Relaxed structures: I-42d CuInSe2(110) on P-4m2 HgCdTe2(100) [zincblende (110)]

2 cells of CuInSe2(110) on 3 of HgCdTe2(100), with [1-10] along [011]; the film is strained by −2.0% and −2.7% in the plane and +2.4% along its normal. The learned potential PET-MAD placed the film on the substrate, for up to three pairs of terminations. DFT then relaxed up to 6 Å on each side of the interface, with the rest of the substrate held and the rest of the film rigid, and the same atoms of each slab alone.

The interface (15 Cd, 22 Cu, 15 Hg, 22 In, 44 Se and 30 Te atoms), relaxed in r2SCAN+rVV10:
148
Lattice="4.6089 6.5552 0 -9.2178 6.5552 0 0 0 60.48" pbc="T T F"
Te -2.307 4.779 7.846
Te 2.302 4.779 7.846
Te -2.307 11.334 7.846
Hg -4.61 6.106 8.645
Hg -0.001 6.106 8.645
Hg -4.61 12.661 8.645
Cd -2.302 3.359 10.287
Cd 2.307 3.359 10.287
Cd -2.302 9.914 10.287
Te 0.002 1.704 10.389
Te -4.607 8.259 10.389
Te 0.002 8.259 10.389
Hg 0 0 12.669
Te -2.304 4.909 12.669
Te 2.304 4.909 12.669
Hg -4.609 6.555 12.669
Hg 0 6.555 12.669
Te -2.304 11.464 12.669
Te 0 1.646 14.973
Cd -2.304 3.278 14.973
Cd 2.304 3.278 14.973
Te -4.609 8.201 14.973
Te 0 8.201 14.973
Cd -2.304 9.833 14.973
Hg 0 0 17.278
Te -2.304 4.909 17.278
Te 2.304 4.909 17.278
Hg -4.609 6.555 17.278
Hg 0 6.555 17.278
Te -2.304 11.464 17.278
Te 0 1.646 19.582
Cd -2.304 3.278 19.582
Cd 2.304 3.278 19.582
Te -4.609 8.201 19.582
Te 0 8.201 19.582
Cd -2.304 9.833 19.582
Hg 0 0 21.887
Te -2.304 4.909 21.887
Te 2.304 4.909 21.887
Hg -4.609 6.555 21.887
Hg 0 6.555 21.887
Te -2.304 11.464 21.887
Te 0 1.646 24.191
Cd -2.304 3.278 24.191
Cd 2.304 3.278 24.191
Te -4.609 8.201 24.191
Te 0 8.201 24.191
Cd -2.304 9.833 24.191
Te -2.145 4.962 26.447
Hg -4.496 6.393 26.367
Hg 0.453 6.587 26.421
Te -6.941 5.001 26.484
Hg 4.362 6.533 26.477
Te 2.408 4.561 26.714
Cd -2.057 9.337 28.107
Te -0.321 1.84 28.672
Cd -2.725 3.409 28.689
Te 0.117 7.812 28.823
Te -4.421 8.044 28.857
Cd -6.892 9.468 29.21
Se -3.116 4.766 31.143
Se -5.23 11.297 31.145
In -0.464 0.786 31.322
In -3.171 7.411 31.371
Se -7.235 8.048 31.589
Se -0.847 8.382 31.72
Cu 1.975 3.794 31.948
Cu -5.136 4.074 32.087
Se 0.492 5.001 33.322
Se -1.924 1.43 33.439
In -1.924 4.015 33.393
Cu 0.37 7.39 33.462
In -4.238 10.6 33.49
Se -6.505 5.184 33.577
Se -4.196 8.03 33.72
Cu -6.492 7.584 33.778
Cu -0.898 0.799 35.526
Se -0.755 8.056 35.477
In -5.365 4.084 35.635
In 1.495 4.157 35.593
Se -7.849 8.136 35.584
Se -2.911 4.934 35.652
Cu -3.01 7.319 35.678
Se -5.281 11.54 35.704
Se -1.814 1.724 37.569
Se -4.119 8.28 37.569
Cu -1.928 4.108 37.696
In -6.547 7.391 37.694
In 0.366 7.391 37.694
Cu -4.233 10.663 37.696
Se -6.562 4.803 37.825
Se 0.351 4.803 37.825
Se -3.108 4.804 39.662
Se -5.412 11.36 39.662
In -0.785 0.838 39.792
Cu -5.386 4.106 39.795
Cu 1.527 4.106 39.795
In -3.09 7.393 39.792
Se -7.574 8.278 39.917
Se -0.66 8.278 39.917
Se -6.423 5.002 41.76
Se 0.49 5.002 41.76
In -1.939 4.114 41.884
Cu -6.537 7.386 41.887
Cu 0.376 7.386 41.887
In -4.243 10.669 41.884
Se -1.953 1.526 42.015
Se -4.258 8.081 42.015
Se -7.717 8.082 43.853
Se -0.803 8.082 43.853
Cu -0.777 0.829 43.986
In -5.394 4.115 43.983
In 1.519 4.115 43.983
Cu -3.082 7.384 43.986
Se -2.965 5.001 44.107
Se -5.269 11.556 44.107
Se -1.814 1.724 45.95
Se -4.119 8.28 45.95
Cu -1.928 4.108 46.077
In -6.547 7.391 46.075
In 0.366 7.391 46.075
Cu -4.233 10.663 46.077
Se -6.562 4.803 46.205
Se 0.351 4.803 46.205
Se -3.092 4.787 48.039
Se -5.396 11.343 48.039
In -0.814 0.815 48.164
Cu -5.379 4.094 48.166
Cu 1.534 4.094 48.166
In -3.118 7.37 48.164
Se -7.598 8.259 48.319
Se -0.685 8.259 48.319
Se -6.393 5.103 50.092
Se 0.52 5.103 50.092
In -1.846 4.129 50.245
In -4.15 10.684 50.245
Se -2.037 1.537 50.33
Se -4.341 8.092 50.33
Cu -6.751 7.538 50.487
Cu 0.163 7.538 50.487
Cu -0.396 0.576 51.687
Cu -2.701 7.131 51.687
In -5.059 3.669 51.751
In 1.854 3.669 51.751
Se -2.922 4.896 52.463
Se -5.226 11.451 52.463
Se -7.662 7.925 52.647
Se -0.748 7.925 52.647

The strained slab of I-42d CuInSe2(110) alone (22 Cu, 22 In and 44 Se atoms), relaxed in r2SCAN+rVV10:
88
Lattice="4.6089 6.5552 0 -9.2178 6.5552 0 0 0 34.56" pbc="T T F"
Se -7.402 8.259 6.521
Se -0.489 8.259 6.521
Se -3.009 4.758 6.696
Se -5.313 11.314 6.696
In -0.251 0.632 7.398
In -2.556 7.187 7.398
Cu -5.029 3.804 7.471
Cu 1.884 3.804 7.471
Cu -6.737 7.5 8.67
Cu 0.176 7.5 8.67
Se -6.448 5.046 8.844
Se 0.465 5.046 8.844
In -1.912 3.99 8.913
In -4.217 10.545 8.913
Se -4.342 7.976 9.076
Se 2.571 7.976 9.076
Se -7.702 8.07 10.843
Se -0.788 8.07 10.843
Cu -0.762 0.79 11.008
In -5.368 4.107 11.013
In 1.546 4.107 11.013
Cu -3.067 7.345 11.008
Se -2.932 4.96 11.124
Se -5.236 11.515 11.124
Se -1.805 1.696 12.965
Se -4.11 8.251 12.965
Cu -1.919 4.08 13.092
In -6.538 7.363 13.089
In 0.375 7.363 13.089
Cu -4.223 10.635 13.092
Se -6.553 4.774 13.22
Se 0.36 4.774 13.22
Se -3.098 4.776 15.058
Se -5.403 11.331 15.058
In -0.776 0.809 15.188
Cu -5.377 4.078 15.191
Cu 1.537 4.078 15.191
In -3.08 7.364 15.188
Se -7.564 8.25 15.313
Se -0.651 8.25 15.313
Se -6.414 4.973 17.155
Se 0.499 4.973 17.155
In -1.929 4.085 17.28
Cu -6.528 7.357 17.282
Cu 0.386 7.357 17.282
In -4.234 10.64 17.28
Se -1.944 1.497 17.411
Se -4.249 8.052 17.411
Se -7.707 8.053 19.248
Se -0.794 8.053 19.248
Cu -0.768 0.8 19.381
In -5.385 4.087 19.378
In 1.528 4.087 19.378
Cu -3.072 7.355 19.381
Se -2.955 4.972 19.503
Se -5.26 11.527 19.503
Se -1.805 1.696 21.346
Se -4.11 8.251 21.346
Cu -1.919 4.08 21.473
In -6.538 7.363 21.47
In 0.375 7.363 21.47
Cu -4.223 10.635 21.473
Se -6.553 4.774 21.601
Se 0.36 4.774 21.601
Se -3.082 4.759 23.435
Se -5.387 11.314 23.435
In -0.804 0.787 23.559
Cu -5.37 4.066 23.562
Cu 1.543 4.066 23.562
In -3.109 7.342 23.559
Se -7.589 8.23 23.715
Se -0.676 8.23 23.715
Se -6.384 5.075 25.488
Se 0.529 5.075 25.488
In -1.837 4.1 25.64
In -4.141 10.655 25.64
Se -2.027 1.508 25.726
Se -4.332 8.063 25.726
Cu -6.742 7.509 25.883
Cu 0.172 7.509 25.883
Cu -0.387 0.547 27.083
In -5.05 3.641 27.146
In 1.863 3.641 27.146
Cu -2.692 7.102 27.083
Se -2.912 4.868 27.859
Se -5.217 11.423 27.859
Se -7.652 7.896 28.043
Se -0.739 7.896 28.043

The interface (15 Cd, 22 Cu, 15 Hg, 22 In, 44 Se and 30 Te atoms), relaxed in r2SCAN+rVV10:
148
Lattice="4.6089 6.5552 0 -9.2178 6.5552 0 0 0 57.6" pbc="T T F"
Te 0.003 1.511 6.531
Te -4.606 8.066 6.531
Te 0.003 8.066 6.531
Cd -2.301 2.846 7.352
Cd -6.91 9.401 7.352
Cd -2.301 9.401 7.352
Hg 0.003 0.12 8.955
Hg -4.606 6.675 8.955
Hg 0.003 6.675 8.955
Te -6.912 4.975 9.123
Te -2.304 4.975 9.123
Te 2.305 4.975 9.123
Te 0 1.646 11.377
Cd -2.304 3.278 11.377
Cd 2.304 3.278 11.377
Te -4.609 8.201 11.377
Te 0 8.201 11.377
Cd -2.304 9.833 11.377
Hg 0 0 13.681
Te -2.304 4.909 13.681
Te 2.304 4.909 13.681
Hg -4.609 6.555 13.681
Hg 0 6.555 13.681
Te -2.304 11.464 13.681
Te 0 1.646 15.986
Cd -2.304 3.278 15.986
Cd 2.304 3.278 15.986
Te -4.609 8.201 15.986
Te 0 8.201 15.986
Cd -2.304 9.833 15.986
Hg 0 0 18.29
Te -2.304 4.909 18.29
Te 2.304 4.909 18.29
Hg -4.609 6.555 18.29
Hg 0 6.555 18.29
Te -2.304 11.464 18.29
Te 0 1.646 20.595
Cd -2.304 3.278 20.595
Cd 2.304 3.278 20.595
Te -4.609 8.201 20.595
Te 0 8.201 20.595
Cd -2.304 9.833 20.595
Hg 0 0 22.899
Te -2.304 4.909 22.899
Te 2.304 4.909 22.899
Hg -4.609 6.555 22.899
Hg 0 6.555 22.899
Te -2.304 11.464 22.899
Cd -2.338 3.045 25.018
Te -4.602 8.386 25.031
Te -0.015 1.534 25.246
Cd 2.147 3.249 25.163
Cd -2.067 9.7 25.157
Te 0.036 7.931 25.378
Hg -5.017 6.599 27.046
Te -2.7 4.925 27.236
Te 2.734 5.163 27.213
Te -2.69 11.626 27.2
Hg 0.019 5.591 27.411
Hg 0.339 1.65 28.374
Se -5.338 7.905 29.627
In -5.607 10.527 29.602
Se 1.732 7.918 29.685
Se -3.039 11.337 29.841
In -2.612 3.927 29.892
Se -0.195 4.688 30.13
Cu -7.485 7.077 30.256
Cu -0.248 6.964 30.482
In -4.127 7.25 31.848
Se -1.71 8.191 31.801
Cu -1.78 10.598 31.75
Se -4.102 4.661 31.933
In 2.814 7.209 31.924
Se 0.626 1.621 32.003
Se 2.978 4.623 32.076
Cu 0.697 4.008 32.212
Se -2.896 11.164 33.839
Cu -3.017 3.943 33.96
Se -0.725 4.672 33.964
In -0.659 7.263 34.013
In -7.51 7.178 34.097
Se -5.093 8.089 34.129
Se 1.776 8.119 34.147
Cu -5.159 10.466 34.108
Se -3.974 4.838 35.993
Se 2.939 4.838 35.993
In 0.511 3.95 36.118
Cu -4.088 7.222 36.12
Cu 2.826 7.222 36.12
In -1.794 10.505 36.118
Se 0.496 1.362 36.249
Se -1.808 7.917 36.249
Se -5.267 7.918 38.086
Se 1.646 7.918 38.086
In -2.945 3.952 38.216
Cu -7.545 7.22 38.219
Cu -0.632 7.22 38.219
In -5.249 10.507 38.216
Se -0.515 4.837 38.341
Se -2.82 11.392 38.341
Se 0.635 1.561 40.184
Se -1.67 8.116 40.184
Cu 0.521 3.945 40.311
In -4.098 7.228 40.308
In 2.815 7.228 40.308
Cu -1.783 10.5 40.311
Se -4.113 4.639 40.439
Se 2.8 4.639 40.439
Se -0.658 4.641 42.277
Se -2.963 11.196 42.277
Cu -2.937 3.943 42.41
In -7.554 7.229 42.407
In -0.64 7.229 42.407
Cu -5.241 10.498 42.41
Se -5.124 8.115 42.531
Se 1.789 8.115 42.531
Se -3.974 4.838 44.374
Se 2.939 4.838 44.374
In 0.511 3.95 44.499
Cu -4.088 7.222 44.501
Cu 2.826 7.222 44.501
In -1.794 10.505 44.499
Se 0.496 1.362 44.63
Se -1.808 7.917 44.63
Se -5.251 7.902 46.464
Se 1.662 7.902 46.464
In -2.973 3.929 46.588
Cu -7.539 7.208 46.59
Cu -0.626 7.208 46.59
In -5.278 10.484 46.588
Se -0.54 4.818 46.743
Se -2.845 11.373 46.743
Se 0.665 1.662 48.516
Se -1.639 8.217 48.516
In -4.005 7.243 48.669
In 2.908 7.243 48.669
Se -4.196 4.651 48.754
Se 2.717 4.651 48.754
Cu 0.307 4.096 48.911
Cu -1.997 10.652 48.911
Cu -2.556 3.689 50.111
Cu -4.86 10.245 50.111
In -7.219 6.783 50.175
In -0.305 6.783 50.175
Se -5.081 8.01 50.887
Se 1.832 8.01 50.887
Se -0.603 4.484 51.071
Se -2.908 11.039 51.071
